Relaxed structures from a DFT study of Al substituting for Si at the coincidence interface of B20 CoSi(001) with Ti-terminated TiN(111)

They can include metastable forms and reference structures, such as a clean host or a free molecule. Learned potentials proposed many of the starting structures, and made any amorphous part.

A slab (AlCo72N45Si71Ti60, net moment 8.4 μB), relaxed in r2SCAN with the first 54 atoms held:
249
Lattice="8.7644 0 0 -4.3822 13.1466 0 0 0 34.04" pbc="T T F"
N 2.917 3.534 12.516
N 0.014 3.611 12.501
N -1.472 6.168 12.519
N 1.44 6.208 12.533
N 4.38 0.949 12.618
N 1.45 0.997 12.553
N 7.294 0.954 12.572
N 5.823 3.569 12.569
N 4.365 6.162 12.551
N -0.006 8.824 12.609
N 2.901 8.774 12.597
N 5.819 8.817 12.614
N -1.475 11.44 12.634
N 4.403 11.509 12.608
N 1.457 11.472 12.668
Ti 7.329 2.768 13.596
Ti 2.895 5.268 13.582
Ti 2.973 10.552 13.641
Ti 0.004 0.122 13.714
Ti 2.877 0.099 13.688
Ti -0.015 5.352 13.735
Ti -1.472 7.897 13.672
Ti 5.854 0.094 13.85
Ti 4.371 2.693 13.777
Ti 1.453 2.789 13.754
Ti 5.835 5.296 13.75
Ti 1.444 7.903 13.841
Ti 4.337 7.865 13.765
Ti -2.953 10.542 13.784
Ti -0.01 10.596 13.877
Si 2.731 1.835 15.731
Co -0.924 4.048 15.664
Co 3.558 4.154 15.66
Si 2.69 6.474 15.738
Si 6.923 1.785 15.807
Si -1.687 6.347 15.753
Co -0.784 8.612 15.798
Co 3.519 8.699 15.791
Co -0.718 12.825 15.825
Co 3.406 12.785 15.813
Si -1.666 10.73 15.935
Si 2.469 10.727 15.968
Si 1.313 4.169 16.13
Si -3.056 12.839 16.119
Si 5.69 4.057 16.34
Si 5.723 8.518 16.328
Co 0.435 1.923 16.429
Co 0.453 6.366 16.543
Co 4.849 6.366 16.525
Si 1.326 8.508 16.544
Co 4.838 10.729 16.612
Si 1.307 12.811 16.645
Co 4.795 1.92 16.656
Co 0.402 10.696 16.824
Al 4.37 11.524 4.472
Ti -0.009 0.07 6.542
Ti 2.893 0.069 6.506
Ti 5.854 0.071 6.507
Ti 1.447 2.717 6.504
Ti 4.373 2.704 6.5
Ti 7.3 2.717 6.508
Ti -0.011 5.356 6.497
Ti 2.917 5.359 6.499
Ti 5.829 5.362 6.5
Ti -1.472 7.992 6.517
Ti 1.451 7.994 6.517
Ti 4.374 8.012 6.509
Ti -2.939 10.618 6.543
Ti -0.011 10.604 6.53
Ti 2.921 10.618 6.547
N -0.01 1.841 7.638
N 2.916 1.826 7.626
N 5.833 1.826 7.629
N -1.475 4.468 7.619
N 1.456 4.468 7.62
N 4.373 4.463 7.617
N -0.011 7.105 7.636
N 2.915 7.107 7.631
N 5.83 7.108 7.635
N -0.009 12.356 7.643
N -1.464 9.726 7.662
N 1.445 9.726 7.663
N 4.371 9.726 7.674
N -2.924 12.353 7.676
N 2.906 12.351 7.676
Ti -0.013 3.584 8.833
Ti 2.919 3.581 8.834
Ti 5.83 3.577 8.831
Ti -1.473 6.212 8.842
Ti 1.455 6.213 8.83
Ti 4.37 6.212 8.835
Ti 4.373 0.944 8.85
Ti 1.455 0.96 8.857
Ti 7.293 0.956 8.862
Ti -2.925 8.844 8.88
Ti -0.01 8.845 8.872
Ti 2.905 8.84 8.876
Ti -1.46 11.469 8.886
Ti 1.446 11.466 8.884
Ti 4.373 11.472 8.89
N -0.009 0.078 10.128
N 2.921 0.064 10.122
N 5.828 0.068 10.132
N 1.458 2.705 10.092
N 4.378 2.697 10.092
N 7.289 2.706 10.094
N -0.009 5.346 10.089
N 2.915 5.333 10.081
N 5.83 5.336 10.088
N -1.475 7.964 10.121
N 1.448 7.969 10.124
N 4.372 7.967 10.116
N -2.926 10.589 10.143
N 2.905 10.588 10.145
N -0.009 10.589 10.153
Ti 0.006 1.828 11.341
Ti 1.438 4.447 11.305
Ti 4.392 4.443 11.344
Ti -1.483 4.471 11.34
Ti 2.918 1.825 11.354
Ti 5.826 1.813 11.357
Ti -0.004 7.091 11.36
Ti 2.907 7.093 11.36
Ti 5.818 7.077 11.367
Ti -1.464 9.724 11.417
Ti 1.437 9.722 11.421
Ti 4.371 9.714 11.395
Ti -2.937 12.326 11.366
Ti 0.008 12.329 11.436
Ti 2.907 12.356 11.402
Co 2.559 0.957 17.848
Co -1.782 5.375 17.843
Co 2.593 5.376 17.804
Co 7.019 0.998 17.943
Si -0.875 3.223 17.878
Si 3.455 3.243 17.883
Si -0.892 7.611 17.942
Si 3.506 7.628 17.928
Co -1.811 9.732 17.966
Co 2.615 9.761 18.011
Si -0.924 12.005 18.041
Si 3.509 11.985 18.013
Si 0.465 1.038 18.705
Si 0.474 5.404 18.675
Si 4.842 5.406 18.676
Si 4.835 1.046 18.78
Co 1.345 3.159 18.758
Co 5.74 3.174 18.786
Co 1.358 7.54 18.812
Co 5.729 7.535 18.801
Si 4.841 9.793 18.776
Si 0.468 9.781 18.859
Co -3.042 11.929 18.86
Co 1.355 11.946 18.902
Co -0.842 4.1 20.042
Co 3.522 4.098 20.037
Si 2.643 1.865 20.124
Si 7.048 1.875 20.139
Si -1.722 6.22 20.116
Si 2.663 6.223 20.111
Co -0.863 8.452 20.109
Co 3.535 8.459 20.108
Co -0.87 12.88 20.127
Co 3.544 12.878 20.125
Si -1.734 10.612 20.19
Si 2.668 10.621 20.2
Si 1.29 4.048 20.92
Si 5.669 4.05 20.923
Co 0.424 1.917 21.006
Co 4.79 1.915 21.008
Co 0.418 6.277 20.989
Co 4.796 6.274 20.984
Si 1.294 8.411 20.975
Si 5.672 8.412 20.966
Co 4.803 10.664 21.042
Si -3.103 12.816 20.987
Si 1.278 12.818 20.997
Co 0.408 10.665 21.053
Co 2.596 0.99 22.295
Co 6.974 0.999 22.28
Si -0.904 3.232 22.32
Si 3.475 3.231 22.32
Co -1.778 5.361 22.267
Co 2.601 5.36 22.267
Si -0.901 7.597 22.34
Si 3.483 7.596 22.338
Co -1.788 9.74 22.315
Co 2.596 9.742 22.314
Si -0.91 11.992 22.372
Si 3.475 11.989 22.354
Si 0.467 5.414 23.132
Si 4.851 5.413 23.129
Si 0.461 1.047 23.156
Si 4.842 1.039 23.162
Co 1.339 3.18 23.195
Co 5.719 3.178 23.19
Co 1.336 7.555 23.209
Co 5.722 7.554 23.209
Si 0.47 9.8 23.184
Si 4.848 9.805 23.182
Co 1.332 11.94 23.222
Co -3.044 11.953 23.238
Co 3.525 12.88 24.445
Co -0.845 4.109 24.464
Co 3.538 4.11 24.459
Si -1.732 6.241 24.542
Si 2.651 6.244 24.542
Co -0.847 8.488 24.486
Co 3.539 8.475 24.471
Co -0.845 12.877 24.507
Si 2.639 1.86 24.556
Si 7.022 1.863 24.56
Si -1.743 10.632 24.584
Si 2.659 10.654 24.619
Co 0.389 1.915 25.368
Co 4.775 1.9 25.369
Si 5.664 4.043 25.353
Si 1.282 4.052 25.351
Co 0.398 6.267 25.356
Co 4.788 6.265 25.354
Si 1.28 8.421 25.368
Si 5.664 8.428 25.365
Co 4.786 10.64 25.382
Co 0.391 10.658 25.404
Si -3.189 12.813 25.417
Si 1.323 12.817 25.375
Co -1.734 5.337 26.639
Co 2.655 5.339 26.636
Co 2.632 0.965 26.658
Co 7.04 0.994 26.684
Co 2.636 9.648 26.663
Co -1.742 9.722 26.684
Si -0.849 3.211 26.944
Si 3.526 3.197 26.919
Si 3.522 7.54 26.918
Si -0.86 7.569 26.917
Si -0.903 11.97 26.95
Si 4.88 0.99 27.541
Co 1.345 3.159 27.47
Co 5.712 3.151 27.483
Si 0.507 5.337 27.523
Si 4.888 5.342 27.523
Co 1.324 7.489 27.482
Co 5.715 7.504 27.478
Si 4.836 9.681 27.489
Co -3.139 11.911 27.484
Co 1.322 11.944 27.462
Si 0.486 1.019 27.558
Si 0.504 9.689 27.553

A slab (AlCo72N45Si71Ti60, net moment 9.3 μB), relaxed in r2SCAN with the first 54 atoms held:
249
Lattice="8.7644 0 0 -4.3822 13.1466 0 0 0 34.04" pbc="T T F"
N 2.917 3.534 12.516
N 0.014 3.611 12.501
N -1.472 6.168 12.519
N 1.44 6.208 12.533
N 4.38 0.949 12.618
N 1.45 0.997 12.553
N 7.294 0.954 12.572
N 5.823 3.569 12.569
N 4.365 6.162 12.551
N -0.006 8.824 12.609
N 2.901 8.774 12.597
N 5.819 8.817 12.614
N -1.475 11.44 12.634
N 4.403 11.509 12.608
N 1.457 11.472 12.668
Ti 7.329 2.768 13.596
Ti 2.895 5.268 13.582
Ti 2.973 10.552 13.641
Ti 0.004 0.122 13.714
Ti 2.877 0.099 13.688
Ti -0.015 5.352 13.735
Ti -1.472 7.897 13.672
Ti 5.854 0.094 13.85
Ti 4.371 2.693 13.777
Ti 1.453 2.789 13.754
Ti 5.835 5.296 13.75
Ti 1.444 7.903 13.841
Ti 4.337 7.865 13.765
Ti -2.953 10.542 13.784
Ti -0.01 10.596 13.877
Si 2.731 1.835 15.731
Co -0.924 4.048 15.664
Co 3.558 4.154 15.66
Si 2.69 6.474 15.738
Si 6.923 1.785 15.807
Si -1.687 6.347 15.753
Co -0.784 8.612 15.798
Co 3.519 8.699 15.791
Co -0.718 12.825 15.825
Co 3.406 12.785 15.813
Si -1.666 10.73 15.935
Si 2.469 10.727 15.968
Si 1.313 4.169 16.13
Si -3.056 12.839 16.119
Si 5.69 4.057 16.34
Si 5.723 8.518 16.328
Co 0.435 1.923 16.429
Co 0.453 6.366 16.543
Co 4.849 6.366 16.525
Si 1.326 8.508 16.544
Co 4.838 10.729 16.612
Si 1.307 12.811 16.645
Co 4.795 1.92 16.656
Co 0.402 10.696 16.824
Ti -0.01 0.081 6.525
Ti 2.912 0.08 6.527
Ti 5.834 0.082 6.527
Ti 1.451 2.716 6.506
Ti 4.373 2.715 6.508
Ti 7.296 2.717 6.51
Ti -0.01 5.357 6.502
Ti 2.911 5.357 6.504
Ti 5.835 5.36 6.505
Ti -1.471 7.991 6.52
Ti 1.449 7.992 6.52
Ti 4.374 7.991 6.521
Ti -2.931 10.608 6.531
Ti -0.01 10.608 6.534
Ti 2.912 10.61 6.536
N -0.01 1.831 7.635
N 2.916 1.831 7.636
N 5.833 1.831 7.638
N -1.473 4.468 7.623
N 1.453 4.468 7.624
N 4.373 4.469 7.624
N -0.011 7.105 7.639
N 2.912 7.104 7.637
N 5.833 7.106 7.642
N -1.47 9.73 7.661
N 1.451 9.73 7.662
N 4.371 9.729 7.66
N 2.91 12.35 7.658
N -2.928 12.35 7.658
N -0.009 12.35 7.66
Ti -0.013 3.582 8.833
Ti 2.917 3.58 8.838
Ti 5.832 3.575 8.836
Ti -1.471 6.214 8.845
Ti 1.453 6.214 8.834
Ti 4.37 6.211 8.841
Ti 4.373 0.946 8.862
Ti 7.293 0.949 8.858
Ti 1.454 0.953 8.853
Ti -2.93 8.847 8.875
Ti -0.011 8.845 8.874
Ti 2.909 8.843 8.872
Ti -1.464 11.472 8.885
Ti 1.45 11.469 8.883
Ti 4.373 11.471 8.874
N -0.009 0.074 10.124
N 2.921 0.064 10.126
N 5.829 0.068 10.136
N 1.457 2.704 10.092
N 4.378 2.697 10.097
N 7.291 2.704 10.094
N -0.01 5.345 10.091
N 2.914 5.334 10.084
N 5.83 5.337 10.091
N -1.475 7.966 10.121
N 1.448 7.971 10.124
N 4.372 7.966 10.119
N -2.929 10.59 10.14
N 2.908 10.589 10.141
N -0.009 10.589 10.152
Ti 0.006 1.829 11.339
Ti 1.438 4.448 11.306
Ti 4.392 4.443 11.346
Ti -1.482 4.471 11.341
Ti 2.917 1.825 11.356
Ti 5.827 1.812 11.358
Ti -0.004 7.092 11.363
Ti 2.906 7.094 11.361
Ti 5.819 7.078 11.369
Ti -1.464 9.723 11.417
Ti 1.437 9.722 11.421
Ti 4.372 9.714 11.395
Ti -2.937 12.325 11.366
Ti 0.008 12.326 11.438
Ti 2.908 12.355 11.401
Co 2.559 0.957 17.847
Co -1.783 5.375 17.844
Co 2.593 5.377 17.804
Co 7.02 0.998 17.943
Si -0.875 3.224 17.879
Si 3.455 3.244 17.883
Si -0.892 7.61 17.943
Si 3.506 7.628 17.929
Co -1.811 9.731 17.966
Co 2.615 9.761 18.011
Si -0.923 12.005 18.041
Si 3.509 11.985 18.012
Si 0.465 1.039 18.704
Si 0.474 5.404 18.676
Si 4.841 5.407 18.677
Si 4.836 1.046 18.779
Co 1.345 3.16 18.758
Co 5.74 3.176 18.787
Co 1.357 7.54 18.813
Co 5.728 7.534 18.802
Si 4.841 9.792 18.775
Si 0.469 9.779 18.858
Co -3.042 11.929 18.859
Co 1.355 11.946 18.903
Co -0.843 4.102 20.043
Co 3.521 4.101 20.037
Si 2.644 1.868 20.122
Si 7.048 1.874 20.141
Si -1.723 6.22 20.119
Si 2.663 6.225 20.114
Co -0.864 8.45 20.11
Co 3.536 8.458 20.108
Co -0.869 12.881 20.125
Co 3.545 12.878 20.123
Si -1.734 10.611 20.187
Si 2.669 10.621 20.199
Si 1.29 4.05 20.922
Si 5.669 4.052 20.925
Co 0.423 1.918 21.002
Co 4.791 1.917 21.002
Co 0.417 6.276 20.991
Co 4.796 6.275 20.989
Si 1.293 8.408 20.976
Si 5.671 8.41 20.969
Co 0.409 10.664 21.049
Co 4.802 10.665 21.04
Si -3.1 12.818 20.983
Si 1.281 12.821 20.997
Co 2.601 0.998 22.288
Co 6.987 0.997 22.286
Si -0.903 3.233 22.319
Si 3.476 3.235 22.319
Co -1.781 5.361 22.272
Co 2.604 5.363 22.27
Si -0.906 7.592 22.344
Si 3.486 7.597 22.347
Co -1.787 9.735 22.312
Co 2.602 9.737 22.31
Si -0.91 11.991 22.36
Si 3.481 11.992 22.359
Si 0.463 1.044 23.149
Si 4.847 1.043 23.149
Si 0.467 5.414 23.135
Si 4.85 5.417 23.14
Co 1.337 3.182 23.193
Co 5.72 3.181 23.191
Co 1.335 7.551 23.209
Co 5.716 7.558 23.223
Si 0.465 9.793 23.172
Si 4.849 9.799 23.179
Co 1.336 11.944 23.219
Co -3.044 11.951 23.221
Si 2.648 1.871 24.546
Co -0.844 4.105 24.466
Co 3.537 4.106 24.468
Si 2.649 6.242 24.548
Co -0.852 8.481 24.486
Co 3.539 8.484 24.498
Co -0.845 12.879 24.482
Co 3.538 12.876 24.486
Si 7.028 1.864 24.551
Si -1.739 6.239 24.553
Si -1.75 10.621 24.575
Si 2.646 10.626 24.57
Co 0.399 1.899 25.368
Co 4.785 1.887 25.367
Si 1.281 4.048 25.356
Si 5.663 4.035 25.354
Co 0.396 6.262 25.369
Co 4.781 6.257 25.373
Si 1.27 8.414 25.368
Si 5.65 8.426 25.418
Co 0.386 10.658 25.376
Co 4.778 10.665 25.386
Si -3.104 12.819 25.371
Si 1.281 12.804 25.374
Co 2.652 0.975 26.646
Co -1.735 5.314 26.643
Co 2.645 5.338 26.647
Co 2.589 9.706 26.648
Co 7.029 0.95 26.657
Co -1.724 9.718 26.668
Si -0.864 3.182 26.919
Si 3.517 3.193 26.904
Si -0.877 7.566 26.918
Si 3.518 7.581 26.936
Si 3.52 11.933 26.935
Si -0.873 11.954 26.925
Si 4.882 0.947 27.532
Si 0.503 0.986 27.533
Co 1.326 3.144 27.483
Co 5.705 3.114 27.482
Si 0.5 5.337 27.533
Si 4.878 5.301 27.53
Co 5.718 7.426 27.512
Co 1.31 7.503 27.492
Si 0.477 9.714 27.541
Co 1.318 11.889 27.495
Co -3.046 11.976 27.495
Al 4.86 9.714 27.689
